Relaxed structures from a DFT study of gaseous AlMe(OEt); name: ethoxo(methyl)aluminium

They can include metastable forms and fragments. An ion may have rearranged or come apart. Learned potentials proposed many of the starting structures.

The neutral form of AlMe(OEt) (1 Al, 3 C, 8 H and 1 O atoms, doublet), relaxed in ωB97X-D3(BJ):
13
pbc="F F F"
Al 0.161 1.099 1.217
C 0.511 2.909 0.542
H -0.419 3.323 0.115
H 1.255 2.855 -0.271
H 0.882 3.601 1.313
C 0.202 -2.161 -0.757
C -0.812 -1.348 0.033
O -0.456 0.016 0.063
H 0.297 -1.768 -1.781
H -0.105 -3.218 -0.816
H 1.195 -2.116 -0.279
H -0.902 -1.754 1.059
H -1.809 -1.437 -0.436

The cation of AlMe(OEt) (1 Al, 3 C, 8 H and 1 O atoms, charge +1, singlet), relaxed in ωB97X-D3(BJ):
13
pbc="F F F"
Al -0.314 -0.722 1.15
C -0.824 -1.09 2.945
H -0.415 -2.065 3.255
H -1.922 -1.117 3.022
H -0.434 -0.305 3.611
C 0.506 1.431 -1.872
C 0.493 -0.072 -1.703
O 0.115 -0.431 -0.361
H 1.235 1.902 -1.194
H -0.491 1.861 -1.689
H 0.797 1.678 -2.904
H -0.231 -0.554 -2.376
H 1.484 -0.514 -1.883

The anion of AlMe(OEt) (1 Al, 3 C, 8 H and 1 O atoms, charge -1, singlet), relaxed in ωB97X-D3(BJ):
13
pbc="F F F"
Al 0.142 1.004 1.476
C 0.489 2.78 0.541
H -0.434 3.136 0.039
H 1.254 2.644 -0.252
H 0.84 3.578 1.222
C 0.201 -2.092 -0.775
C -0.788 -1.24 0.022
O -0.422 0.103 0.028
H 0.29 -1.712 -1.807
H -0.117 -3.15 -0.814
H 1.2 -2.044 -0.31
H -0.856 -1.649 1.055
H -1.8 -1.359 -0.426
